Relaxed point defects in PtZn2O4 (P1)

Each is one defect in a periodic cell, named by the atoms that it adds and removes. Nearby atoms may have rearranged, and its site needn't be the most stable one. Unless it was free, the lattice is the bulk crystal's, which may come from another functional.

One interstitial Pt atom (O64Pt17Zn32, charge +4), loosely relaxed in r2SCAN:
113
Lattice="-8.4519 -8.4394 -0.085 -0.1358 8.4903 -8.5415 8.5021 -0.135 -8.5407" pbc="T T T"
Pt 0.939 1.008 -16.106
Zn 5.405 5.115 -16.116
Zn 7.226 7.277 -16.059
Zn 3.34 2.988 -16.011
O 0.939 1.079 -14.068
O -1.182 -1.22 -14.038
Zn 3.088 0.984 -13.95
O 2.889 3.058 -14.043
O 5.362 5.338 -13.953
Pt 0.881 3.083 -13.878
Pt 7.401 5.195 -13.889
Pt 5.236 7.347 -13.818
Zn -0.139 -0.099 -12.777
Zn 4.064 4.14 -12.836
O -0.981 -3.261 -11.946
Zn 1.073 -3.277 -11.857
Zn 3.084 -1.156 -11.924
O -3.256 -0.974 -11.89
O 3.247 0.919 -11.897
Pt 5.254 0.98 -11.86
O 0.912 3.195 -11.895
O 5.302 2.982 -11.841
Zn 7.382 3.158 -11.767
O 1.054 -1.186 -11.698
Pt -3.272 1.054 -11.725
Zn 0.974 5.244 -11.74
Zn 3.008 7.357 -11.746
O -1.232 1.103 -11.638
Zn -1.188 3.264 -11.631
O 3.02 5.302 -11.643
Zn 2.217 2.194 -10.859
Zn -2.162 -2.206 -10.813
O -1.16 -5.548 -9.89
O 5.387 1.034 -9.837
Zn 5.18 3.196 -9.814
Pt 3.242 -3.273 -9.691
O -5.519 -1.178 -9.726
O 3.096 -1.221 -9.747
Pt 1.069 -1.104 -9.71
Pt 7.381 0.916 -9.689
O -3.128 1.078 -9.709
O -3.337 -3.231 -9.617
O 1.188 -3.124 -9.579
O -0.962 -1.015 -9.605
Pt -1.11 1.042 -9.624
O -1.152 3.041 -9.631
Zn -3.255 3.242 -9.593
Pt 3.082 5.229 -9.615
O 1.044 5.368 -9.641
Pt 0.912 7.385 -9.619
O 0.949 0.924 -9.531
O 3.182 3.213 -9.526
Zn 4.277 0.001 -8.668
Zn -4.413 -0.025 -8.543
Zn -0.063 4.153 -8.453
Zn -1.125 -4.912 -8.151
O -0.975 -7.535 -7.711
O -5.383 -3.329 -7.689
O 3.087 -3.332 -7.652
O 1.176 -1.174 -7.669
O -7.565 -0.844 -7.663
O -3.04 -5.246 -7.607
Zn -1.306 -1.053 -7.589
O -0.975 0.965 -7.592
O -3.243 3.289 -7.556
Pt 1.057 -3.27 -7.526
Zn -3.404 -3.208 -7.537
Pt 1.059 0.974 -7.456
O -5.565 1.159 -7.495
Zn 3.335 3.03 -7.459
O 0.785 -5.347 -7.371
O -0.978 -3.112 -7.386
O -3.26 -1.165 -7.427
O 3.073 0.92 -7.383
O 1.122 2.947 -7.371
O -1.098 5.405 -7.37
O 5.234 -1.247 -7.338
Zn 3.095 -1.48 -6.949
Zn -6.345 -2.084 -6.579
Zn -2.141 2.202 -6.468
Zn -2.162 -6.446 -6.359
O -5.372 -5.374 -5.492
O 0.906 -3.374 -5.466
O -1.203 -1.183 -5.468
O -7.525 -3.257 -5.411
O -3.135 -3.07 -5.42
O -5.269 -0.963 -5.403
Pt -3.265 -1.047 -5.416
O 1.075 1.097 -5.441
Pt -1.127 -3.204 -5.334
O -3.288 0.981 -5.334
Pt 1.065 3.153 -5.344
O -0.962 3.302 -5.313
O -3.173 -7.568 -5.201
O -1.01 -5.24 -5.24
O 3.386 -1.004 -5.177
Zn 3.175 1.06 -5.191
Zn -4.298 -4.318 -4.211
Zn -0.06 -0.099 -4.215
O -7.472 -5.194 -3.432
O -0.989 -3.224 -3.354
O -3.289 -0.916 -3.394
O -5.143 -7.496 -3.226
O -1.209 1.114 -3.161
O -3.111 -5.432 -3.116
O -5.376 -3.075 -3.138
O 1.084 -1.187 -3.082
Zn -6.219 -6.17 -2.291
Zn -2.165 -2.097 -2.276
O -7.527 -7.482 -1.074
O -3.268 -3.163 -1.059
O -5.243 -5.128 -0.974
O -0.986 -0.985 -1.045

One interstitial Pt atom (O64Pt17Zn32, charge +2), loosely relaxed in r2SCAN:
113
Lattice="-8.4519 -8.4394 -0.085 -0.1358 8.4903 -8.5415 8.5021 -0.135 -8.5407" pbc="T T T"
Pt 1.02 0.949 -16.081
Zn 5.231 5.124 -16.066
Zn 7.267 7.227 -16.076
Zn 3.23 3.084 -16.032
O -1.212 -1.21 -13.993
Zn 3.184 1 -14.049
O 1.011 1.062 -14.047
O 2.939 2.98 -13.892
Pt 0.922 3.095 -13.95
Pt 7.37 5.198 -13.866
O 5.341 5.313 -13.895
Pt 5.191 7.331 -13.887
Zn -0.122 -0.079 -12.78
Zn 4.129 4.083 -12.75
O -3.333 -0.956 -11.953
O 0.744 3.205 -11.97
O -0.984 -3.264 -11.915
Zn 1.097 -3.218 -11.806
Zn 3.129 -1.089 -11.775
Pt 5.391 0.949 -11.805
Pt -3.289 1.069 -11.826
O 5.499 2.986 -11.817
Zn 7.549 3.097 -11.758
Zn 0.93 5.253 -11.804
Zn 3.02 7.298 -11.845
O -1.254 1.113 -11.675
Zn -1.264 3.3 -11.717
O 1.101 -1.091 -11.639
O 2.994 5.237 -11.628
O 3.414 1.062 -11.251
Zn -2.134 -2.061 -10.91
Zn 1.808 2.175 -10.838
Zn 5.81 3.662 -9.903
O -0.885 -5.512 -9.751
O -5.451 -1.182 -9.772
O 5.585 0.607 -9.821
O -3.181 1.091 -9.803
O -3.363 -3.072 -9.673
O 1.14 -3.135 -9.671
Pt 7.522 0.903 -9.653
O -1.179 3.054 -9.672
Pt 3.193 -3.265 -9.635
O 3.012 -1.24 -9.62
Pt 1 -1.132 -9.625
O -1.033 -0.997 -9.638
Pt -1.18 1.047 -9.645
Zn -3.272 3.265 -9.589
Pt 3.051 5.236 -9.605
O 1.024 5.365 -9.649
Pt 0.978 7.375 -9.63
O 0.858 0.914 -9.488
Pt 4.175 1.926 -9.442
O 2.701 3.262 -9.421
Zn -4.348 -0.034 -8.568
Zn 0.072 -4.34 -8.474
Zn -0.138 4.165 -8.441
Zn 3.93 -0.352 -8.138
O -3.38 -5.536 -7.91
O -0.883 -7.591 -7.71
O -5.291 -3.236 -7.658
O -7.533 -0.934 -7.672
O 3.265 -3.346 -7.621
Zn -3.267 -3.198 -7.612
Zn -1.207 -1.201 -7.586
O 0.917 -1.039 -7.579
O -1.083 0.949 -7.623
O -3.307 3.255 -7.563
O -1.222 -3.264 -7.464
O -5.491 1.142 -7.519
O 1.222 -5.53 -7.416
O -3.211 -1.112 -7.411
Pt 0.943 0.997 -7.413
O 5.39 -1.251 -7.338
O 1.007 3.005 -7.303
O -1.19 5.373 -7.345
O 2.911 1.03 -7.235
Zn 3.141 3.216 -7.246
Zn -2.134 -6.397 -6.647
Zn 2.183 -2.233 -6.498
Zn -6.318 -2.049 -6.517
Zn -2.162 2.216 -6.507
O -3.143 -3.08 -5.463
O -1.213 -1.209 -5.464
O -5.41 -5.341 -5.356
O -0.996 -5.265 -5.437
O 0.918 -3.37 -5.396
O -7.538 -3.232 -5.376
Pt -1.115 -3.239 -5.43
Pt -3.252 -1.04 -5.407
O 0.988 1.125 -5.41
O -3.176 -7.556 -5.33
O 3.308 -1.117 -5.335
O -5.263 -0.88 -5.297
O -3.274 1.008 -5.295
Pt 1.028 3.173 -5.293
O -0.992 3.311 -5.314
Zn 3.141 1.004 -5.242
Zn -4.3 -4.232 -4.16
Zn -0.043 -0.167 -4.244
O -7.418 -5.171 -3.381
O -1.013 -3.19 -3.407
O -3.283 -0.92 -3.381
O -5.155 -7.532 -3.325
O -3.111 -5.421 -3.17
O -1.09 1.087 -3.168
O -5.373 -3.002 -3.113
O 1.136 -1.182 -3.102
Zn -6.151 -6.202 -2.324
Zn -2.171 -2.12 -2.251
O -5.214 -5.127 -1.052
O -3.297 -3.155 -1.063
O -0.903 -0.989 -1.077
O -7.383 -7.489 -1.047

One interstitial Pt atom (O64Pt17Zn32, charge +3, atomic moments summing to 1 μB), loosely relaxed in r2SCAN:
113
Lattice="-8.4519 -8.4394 -0.085 -0.1358 8.4903 -8.5415 8.5021 -0.135 -8.5407" pbc="T T T"
Pt 0.914 0.913 -16.079
Zn 5.327 5.105 -16.093
Zn 7.206 7.231 -16.069
Zn 3.271 2.962 -16.033
O -1.211 -1.22 -14.028
O 0.943 1.013 -14.043
Zn 3.1 0.959 -13.955
O 2.893 3.021 -14.04
Pt 0.884 3.033 -13.878
Pt 7.378 5.198 -13.881
O 5.338 5.335 -13.941
Pt 5.207 7.349 -13.829
Zn -0.149 -0.122 -12.76
Zn 4.059 4.115 -12.829
O -0.989 -3.257 -11.94
Zn 3.082 -1.154 -11.928
O -3.277 -0.968 -11.896
O 3.253 0.915 -11.894
Pt 5.259 0.97 -11.855
O 0.906 3.191 -11.89
Zn 1.064 -3.275 -11.829
O 5.306 2.973 -11.823
Zn 0.981 5.242 -11.763
Zn 2.997 7.358 -11.764
O 1.062 -1.193 -11.692
Pt -3.283 1.059 -11.729
Zn 7.381 3.158 -11.749
O 3.022 5.299 -11.657
O -1.246 1.102 -11.644
Zn -1.181 3.259 -11.635
Zn 2.221 2.201 -10.857
Zn -2.156 -2.18 -10.82
O -1.149 -5.573 -9.871
O 5.388 1.015 -9.834
Zn 5.217 3.189 -9.773
Pt 3.239 -3.249 -9.69
O -5.512 -1.183 -9.74
O 3.093 -1.196 -9.722
Pt 1.063 -1.057 -9.702
Pt 7.381 0.887 -9.682
O -3.143 1.08 -9.713
O 1.058 5.347 -9.658
O -3.321 -3.223 -9.642
O 1.186 -3.065 -9.57
O -0.966 -0.983 -9.615
O 0.938 0.987 -9.558
Pt -1.122 1.067 -9.629
O -1.175 3.066 -9.63
Zn -3.268 3.25 -9.588
Pt 3.103 5.225 -9.627
Pt 0.919 7.356 -9.628
O 3.208 3.215 -9.536
Zn 4.273 0.012 -8.633
Zn -4.401 -0.053 -8.532
Zn -0.079 4.182 -8.455
Zn -0.998 -4.964 -8.119
O -0.997 -7.607 -7.704
O -5.307 -3.306 -7.698
O 3.119 -3.31 -7.651
O -7.568 -0.959 -7.678
O 1.088 -0.958 -7.664
O -2.994 -5.243 -7.637
Zn -3.32 -3.199 -7.57
Zn -1.22 -1.039 -7.568
O -0.965 1.018 -7.6
O -3.297 3.272 -7.551
Pt 1.077 -3.281 -7.52
O -5.583 1.112 -7.493
Pt 1.072 1.071 -7.487
O 0.832 -5.553 -7.365
O -0.967 -3.131 -7.39
O -3.194 -1.149 -7.432
O 3.087 1.004 -7.393
O 1.129 3.065 -7.356
Zn 3.345 3.081 -7.449
O -1.165 5.381 -7.363
O 5.207 -1.246 -7.335
Zn 2.96 -1.458 -6.954
Zn -6.327 -2.112 -6.583
Zn -2.15 2.221 -6.478
Zn -2.169 -6.458 -6.379
O -5.372 -5.335 -5.476
O 0.926 -3.436 -5.461
O -1.178 -1.193 -5.459
O 1.077 1.143 -5.465
O -7.541 -3.23 -5.395
O -3.113 -3.071 -5.43
Pt -3.24 -1.051 -5.419
O -5.243 -0.981 -5.41
O -1.008 -5.262 -5.257
Pt -1.106 -3.222 -5.34
O -3.273 0.979 -5.33
Pt 1.062 3.189 -5.333
O -0.97 3.309 -5.303
O -3.189 -7.563 -5.211
O 3.358 -0.984 -5.202
Zn 3.165 1.089 -5.199
Zn -4.286 -4.291 -4.201
Zn -0.046 -0.075 -4.234
O -7.484 -5.194 -3.408
O -0.984 -3.234 -3.356
O -3.288 -0.927 -3.397
O -5.156 -7.488 -3.234
O -1.204 1.11 -3.156
O -3.109 -5.426 -3.117
O -5.38 -3.062 -3.138
O 1.084 -1.179 -3.105
Zn -6.233 -6.174 -2.281
Zn -2.167 -2.116 -2.284
O -7.531 -7.521 -1.053
O -3.273 -3.163 -1.058
O -0.982 -1.016 -1.057
O -5.256 -5.111 -0.984

O in place of one Zn atom (O65Pt16Zn31, charge +2), loosely relaxed in r2SCAN:
112
Lattice="-8.4519 -8.4394 -0.085 -0.1358 8.4903 -8.5415 8.5021 -0.135 -8.5407" pbc="T T T"
Pt 1.029 0.993 -16.071
Zn 5.171 5.288 -16.119
Zn 7.276 7.242 -16.057
O 3.761 2.848 -15.829
O -1.233 -1.217 -14.019
O 1.027 1.087 -14.045
O 5.297 5.318 -13.952
Zn 3.137 0.964 -13.913
Pt 1.021 3.13 -13.932
Pt 7.327 5.189 -13.901
Pt 5.169 7.356 -13.908
O 2.971 3.047 -13.817
Zn -0.125 -0.097 -12.786
Zn 4.162 4.162 -12.679
O -1.029 -3.247 -11.968
O -3.346 -0.968 -11.962
Zn 3.08 -1.175 -11.87
O 0.893 3.185 -11.923
Zn 2.973 7.372 -11.857
Zn 1.039 -3.262 -11.83
O 3.253 0.897 -11.837
Pt 5.258 0.961 -11.753
Pt -3.296 1.059 -11.83
Zn 0.957 5.269 -11.773
O 1.054 -1.175 -11.68
O -1.258 1.107 -11.676
O 5.335 2.962 -11.67
Zn -1.156 3.251 -11.707
Zn 7.372 3.185 -11.636
O 3.007 5.329 -11.643
Zn -2.215 -2.163 -10.864
Zn 2.201 2.209 -10.845
O -5.504 -1.147 -9.76
O -3.18 1.094 -9.782
Zn -3.321 3.266 -9.766
O -1.071 -5.484 -9.71
O -3.348 -3.209 -9.677
O 1.14 -3.158 -9.686
O 3.035 -1.27 -9.687
Pt 1.012 -1.137 -9.667
O -1.021 -1 -9.664
Pt -1.164 1.043 -9.654
O 5.395 0.98 -9.732
Pt 3.187 -3.312 -9.646
Pt 7.414 0.95 -9.604
O -1.274 3.052 -9.629
Zn 5.279 3.157 -9.551
O 3.172 3.258 -9.562
Pt 3.095 5.257 -9.625
O 1.035 5.382 -9.642
Pt 0.929 7.399 -9.624
O 0.893 0.919 -9.549
Zn -4.334 -0.097 -8.556
Zn -0.017 -4.359 -8.501
Zn 4.152 -0.108 -8.485
Zn -0.119 4.179 -8.476
O -0.866 -7.549 -7.66
O -5.273 -3.257 -7.703
O 3.307 -3.294 -7.69
O -7.569 -0.912 -7.665
O -3.211 -5.304 -7.616
Zn -3.19 -3.276 -7.59
Zn -1.162 -1.185 -7.581
O 0.96 -1.02 -7.623
O -1.046 0.959 -7.624
Pt 1.002 1.008 -7.493
O -3.452 3.132 -7.471
Zn 3.259 3.115 -7.453
O 1.117 -5.509 -7.384
O -1.111 -3.178 -7.408
O 5.376 -1.165 -7.377
O -3.17 -1.138 -7.401
O -5.514 1.012 -7.443
O 2.997 1.056 -7.431
O 1.059 3.024 -7.373
O -1.3 5.316 -7.387
Zn -6.322 -2.107 -6.581
Zn -2.055 -6.327 -6.542
Zn 2.212 -2.196 -6.537
Zn -2.082 2.052 -6.365
O -5.457 -5.34 -5.466
O 1.015 1.127 -5.467
O 0.998 -3.334 -5.366
O -7.588 -3.242 -5.417
Pt -1.047 -3.214 -5.387
O -3.08 -3.085 -5.422
O -1.191 -1.182 -5.421
Pt -3.235 -1.072 -5.393
O 3.295 -1.067 -5.356
O -5.246 -0.996 -5.37
Zn 3.167 1.031 -5.364
O -3.166 -7.546 -5.316
O -0.873 -5.238 -5.35
O -3.28 0.968 -5.252
Pt 0.995 3.169 -5.341
O -1.051 3.302 -5.292
Zn -4.322 -4.272 -4.263
Zn -0.088 -0.06 -4.198
O -5.164 -7.491 -3.37
O -7.535 -5.203 -3.421
O -0.973 -3.235 -3.359
O -3.296 -0.939 -3.356
O -3.084 -5.429 -3.25
O -5.403 -3.088 -3.115
O 1.09 -1.133 -3.093
O -1.212 1.138 -3.086
Zn -6.241 -6.206 -2.374
Zn -2.143 -2.125 -2.268
O -5.204 -5.129 -1.145
O -3.3 -3.201 -1.075
O -0.971 -0.967 -1.055
O -7.478 -7.468 -1.047

O in place of one Zn atom (O65Pt16Zn31, charge -2), loosely relaxed in r2SCAN:
112
Lattice="-8.4519 -8.4394 -0.085 -0.1358 8.4903 -8.5415 8.5021 -0.135 -8.5407" pbc="T T T"
Pt 0.986 0.928 -16.06
Zn 3.257 2.927 -16.091
Zn 5.187 5.097 -16.086
Zn 7.231 7.205 -16.083
O 2.773 3.415 -14.176
O 0.887 1.107 -14.069
O -1.215 -1.225 -14.018
Pt 0.864 3.126 -13.987
Pt 7.371 5.175 -13.895
O 5.351 5.319 -13.921
Pt 5.185 7.333 -13.915
O 3.525 2.753 -13.137
Zn -0.093 -0.052 -12.815
Zn 4.476 4.296 -12.457
O -1.018 -3.284 -11.954
Zn 3.01 -1.086 -11.979
O -3.316 -0.985 -11.964
O 0.845 3.213 -11.977
Zn 2.982 7.368 -11.86
Zn 1.08 -3.266 -11.847
Pt -3.293 1.049 -11.823
Zn 0.965 5.246 -11.825
O 1 -1.186 -11.67
Pt 5.302 0.911 -11.719
O -1.263 1.087 -11.665
Zn -1.194 3.249 -11.695
O 3.048 5.348 -11.655
Zn 7.47 3.129 -11.604
O 5.491 2.915 -11.51
O 3.361 0.742 -11.414
Zn 2.467 2.394 -11.285
Zn -2.183 -2.167 -10.852
O -5.502 -1.156 -9.759
O -3.186 1.061 -9.796
O -1.026 -5.529 -9.663
Pt 3.177 -3.308 -9.681
O -3.338 -3.226 -9.691
O 1.12 -3.193 -9.71
O 2.999 -1.304 -9.67
Pt 0.993 -1.17 -9.654
O 5.433 0.916 -9.68
O -1.182 3.023 -9.673
O 1.041 5.344 -9.678
O -1.049 -1.032 -9.634
Pt 7.433 0.904 -9.597
Pt -1.165 1.013 -9.638
Zn -3.273 3.23 -9.615
O 3.17 3.253 -9.646
Pt 3.101 5.243 -9.643
Pt 0.935 7.36 -9.634
O 0.86 0.858 -9.504
Zn 5.297 3.103 -9.516
Zn -0.017 -4.353 -8.498
Zn 4.146 -0.16 -8.534
Zn -4.405 -0.062 -8.486
Zn -0.115 4.143 -8.476
O -0.939 -7.622 -7.65
O 3.256 -3.415 -7.679
O -5.308 -3.323 -7.725
O -7.564 -0.965 -7.678
O -3.245 -5.325 -7.626
Zn -3.24 -3.289 -7.583
Zn -1.208 -1.18 -7.556
O 0.95 -1.068 -7.609
O -1.047 0.933 -7.608
O -5.551 1.139 -7.584
O -3.274 3.219 -7.583
O 1.114 -5.55 -7.452
Pt 0.996 0.959 -7.481
Zn 3.222 3.058 -7.522
O -1.158 -3.195 -7.424
O 5.345 -1.256 -7.382
O -3.218 -1.159 -7.415
O 3.002 1.008 -7.441
O 1.056 2.978 -7.373
O -1.201 5.339 -7.38
Zn -2.095 -6.378 -6.571
Zn -6.282 -2.11 -6.598
Zn 2.235 -2.26 -6.545
Zn -2.26 2.142 -6.412
O -5.429 -5.378 -5.483
O -7.555 -3.278 -5.421
O 0.906 -3.319 -5.399
Pt -1.124 -3.224 -5.394
O -3.15 -3.114 -5.445
O -1.195 -1.194 -5.435
O -5.254 -1.101 -5.374
Pt -3.273 -1.064 -5.395
O 3.302 -1.099 -5.361
Zn 3.182 1.007 -5.382
O 1.045 1.092 -5.449
O -3.18 -7.569 -5.324
O -1.044 -5.262 -5.322
Pt 1.019 3.133 -5.343
O -1.019 3.288 -5.286
O -3.154 0.919 -5.196
Zn -4.332 -4.279 -4.248
Zn -0.087 -0.092 -4.224
O -5.163 -7.517 -3.38
O -7.476 -5.224 -3.42
O -1.009 -3.233 -3.373
O -3.287 -0.964 -3.371
O -3.119 -5.439 -3.185
O -5.403 -3.057 -3.159
O 1.094 -1.173 -3.111
O -1.131 1.109 -3.09
Zn -6.21 -6.249 -2.336
Zn -2.189 -2.148 -2.279
O -7.462 -7.522 -1.057
O -5.226 -5.179 -1.091
O -3.31 -3.192 -1.087
O -0.969 -1.011 -1.076

O in place of one Zn atom (O65Pt16Zn31, charge -4), loosely relaxed in r2SCAN:
112
Lattice="-8.4519 -8.4394 -0.085 -0.1358 8.4903 -8.5415 8.5021 -0.135 -8.5407" pbc="T T T"
Zn 5.179 5.222 -16.148
Pt 0.994 0.976 -16.048
Zn 7.25 7.237 -16.007
Zn 3.335 2.988 -15.94
O 0.99 1.127 -14.054
O -1.267 -1.212 -13.982
O 2.939 3.318 -14.03
Pt 0.99 3.144 -13.937
Pt 7.336 5.187 -13.875
O 5.307 5.306 -13.904
Pt 5.131 7.327 -13.88
Zn -0.067 -0.009 -12.833
Zn 4.103 4.031 -12.714
Zn 2.989 -1.063 -12.026
O -1.08 -3.294 -11.937
O -3.375 -0.985 -11.935
O 0.913 3.223 -11.933
Zn 1.044 -3.263 -11.831
O 0.99 -1.256 -11.802
Pt -3.318 1.042 -11.793
O -1.295 1.117 -11.78
Zn 0.983 5.235 -11.779
Zn 2.945 7.346 -11.811
O 3.258 0.869 -11.738
Pt 5.223 0.917 -11.674
Zn -1.147 3.238 -11.723
O 5.289 2.93 -11.593
Zn 7.33 3.139 -11.598
O 3.036 5.306 -11.616
Zn -2.244 -2.185 -10.859
Zn 2.167 2.15 -10.847
O 0.828 0.836 -10.176
O 3.019 -1.227 -9.754
Pt 0.999 -1.125 -9.779
Pt -1.114 1.033 -9.757
O -3.169 1.079 -9.75
Pt 3.168 -3.263 -9.703
O -3.35 -3.243 -9.655
O 1.122 -3.165 -9.657
O -5.511 -1.183 -9.693
O -1.045 -1.02 -9.728
O -1.109 3.048 -9.7
Zn -3.319 3.277 -9.713
O -1.124 -5.51 -9.637
O 5.339 0.964 -9.627
Pt 3.091 5.221 -9.595
O 1.039 5.348 -9.603
Pt 0.917 7.367 -9.572
Pt 7.366 0.921 -9.524
Zn 5.215 3.11 -9.503
O 3.127 3.221 -9.525
Zn 0.002 -4.359 -8.503
Zn 4.092 -0.163 -8.459
Zn -4.355 -0.034 -8.436
Zn -0.064 4.115 -8.407
O -3.243 3.421 -7.777
O 3.251 -3.352 -7.698
O -5.289 -3.312 -7.675
O 0.984 -1.028 -7.741
O -0.956 0.966 -7.735
O -5.57 1.219 -7.724
O -0.948 -7.598 -7.566
O -3.235 -5.305 -7.574
Zn -3.198 -3.286 -7.579
Zn -1.124 -1.131 -7.584
O -7.571 -0.921 -7.622
Pt 1.055 0.976 -7.472
O 1.169 -5.505 -7.419
O -1.109 -3.165 -7.423
O -3.15 -1.172 -7.4
O 5.343 -1.229 -7.352
Zn 3.226 3.064 -7.369
O -1.182 5.361 -7.362
O 3.073 1.021 -7.342
O 1.062 2.984 -7.219
Zn -1.92 2.449 -6.838
Zn 2.189 -2.21 -6.596
Zn -6.324 -2.129 -6.569
Zn -2.131 -6.377 -6.485
O -3.512 1.723 -6.003
O -5.44 -5.37 -5.36
O 0.965 -3.303 -5.375
O -7.594 -3.231 -5.45
O -3.1 -3.158 -5.441
Pt -1.062 -3.234 -5.397
O -1.155 -1.205 -5.41
O -5.213 -1.113 -5.411
Pt -3.232 -1.127 -5.375
O -3.258 -7.569 -5.284
O -0.949 -5.264 -5.337
O 3.25 -1.126 -5.32
Zn 3.004 0.95 -5.303
O -1.031 3.305 -5.263
Pt 1.003 3.15 -5.192
O -2.952 0.812 -5.076
O 1.127 1.225 -4.715
Zn -4.319 -4.267 -4.207
Zn -0.122 -0.071 -4.139
O -0.985 -3.242 -3.373
O -7.569 -5.119 -3.269
O -3.304 -0.975 -3.34
O -5.159 -7.554 -3.246
O -3.087 -5.441 -3.196
O -5.41 -3.03 -3.182
O 1.058 -1.216 -3.036
O -1.237 1.113 -2.985
Zn -6.264 -6.239 -2.341
Zn -2.138 -2.121 -2.286
O -3.319 -3.121 -1.158
O -5.26 -5.125 -1.112
O -7.534 -7.509 -1.034
O -0.989 -0.996 -1.017

O in place of one Zn atom (O65Pt16Zn31, charge +1, atomic moments summing to 0.9 μB), loosely relaxed in r2SCAN:
112
Lattice="-8.4519 -8.4394 -0.085 -0.1358 8.4903 -8.5415 8.5021 -0.135 -8.5407" pbc="T T T"
Pt 1.016 0.978 -16.075
Zn 5.172 5.272 -16.113
Zn 7.27 7.251 -16.056
O 3.809 2.906 -15.856
O -1.236 -1.218 -14.013
O 1.003 1.084 -14.046
O 5.295 5.321 -13.95
Zn 3.143 0.982 -13.938
Pt 1.008 3.124 -13.919
Pt 7.326 5.192 -13.901
Pt 5.168 7.354 -13.907
O 2.975 3.005 -13.768
Zn -0.124 -0.089 -12.791
Zn 4.142 4.143 -12.688
O -1.031 -3.247 -11.966
O -3.345 -0.966 -11.962
Zn 3.07 -1.165 -11.882
O 0.881 3.179 -11.901
Zn 2.972 7.369 -11.856
Zn 1.037 -3.26 -11.832
O 3.257 0.879 -11.825
Pt 5.259 0.955 -11.754
Pt -3.297 1.06 -11.829
Zn 0.964 5.256 -11.774
O 1.044 -1.176 -11.677
O -1.262 1.1 -11.674
O 5.333 2.959 -11.664
Zn -1.157 3.251 -11.708
Zn 7.367 3.186 -11.634
O 3.01 5.334 -11.645
Zn -2.221 -2.165 -10.866
Zn 2.22 2.216 -10.871
O -5.507 -1.148 -9.759
O -3.186 1.09 -9.783
O -1.069 -5.484 -9.706
Pt 3.181 -3.301 -9.655
O -3.346 -3.209 -9.676
O 1.134 -3.162 -9.688
O 3.033 -1.26 -9.692
Pt 1.008 -1.142 -9.665
O -1.025 -1.002 -9.663
Pt -1.169 1.042 -9.653
O 5.397 0.978 -9.733
Zn -3.323 3.259 -9.749
Pt 7.419 0.949 -9.601
O -1.266 3.051 -9.633
Zn 5.276 3.158 -9.553
O 3.171 3.252 -9.561
Pt 3.098 5.253 -9.624
O 1.036 5.385 -9.644
Pt 0.923 7.402 -9.622
O 0.888 0.912 -9.544
Zn -0.004 -4.381 -8.484
Zn -4.353 -0.087 -8.534
Zn 4.156 -0.108 -8.483
Zn -0.12 4.181 -8.479
O -0.892 -7.545 -7.662
O -5.276 -3.264 -7.698
O 3.295 -3.221 -7.719
O -7.578 -0.93 -7.663
O -3.214 -5.303 -7.62
Zn -3.192 -3.278 -7.591
Zn -1.167 -1.188 -7.58
O 0.957 -1.016 -7.622
O -1.04 0.957 -7.624
Pt 1.004 1.01 -7.491
O -3.365 3.148 -7.489
Zn 3.259 3.115 -7.456
O 1.158 -5.516 -7.386
O -1.106 -3.182 -7.411
O 5.375 -1.163 -7.373
O -3.169 -1.143 -7.4
O -5.52 0.971 -7.416
O 2.998 1.054 -7.429
O 1.057 3.023 -7.373
O -1.288 5.328 -7.39
Zn -6.315 -2.097 -6.588
Zn -2.056 -6.322 -6.546
Zn 2.198 -2.19 -6.523
Zn -2.083 2.05 -6.365
O -5.456 -5.342 -5.463
O 1.016 1.127 -5.465
O 0.994 -3.337 -5.364
O -7.588 -3.242 -5.416
Pt -1.047 -3.214 -5.389
O -3.082 -3.087 -5.422
O -1.185 -1.178 -5.424
Pt -3.234 -1.074 -5.39
O 3.294 -1.063 -5.354
O -5.245 -1.011 -5.359
Zn 3.171 1.032 -5.363
O -3.167 -7.547 -5.315
O -0.896 -5.232 -5.347
Pt 0.996 3.17 -5.344
O -1.045 3.303 -5.294
O -3.271 0.962 -5.248
Zn -4.319 -4.273 -4.262
Zn -0.089 -0.061 -4.196
O -5.165 -7.491 -3.371
O -7.536 -5.2 -3.426
O -0.974 -3.231 -3.361
O -3.292 -0.945 -3.353
O -3.082 -5.428 -3.249
O -5.403 -3.084 -3.114
O 1.088 -1.134 -3.093
O -1.205 1.144 -3.089
Zn -6.246 -6.208 -2.379
Zn -2.14 -2.126 -2.267
O -5.209 -5.102 -1.192
O -7.476 -7.468 -1.051
O -3.301 -3.199 -1.075
O -0.975 -0.967 -1.056
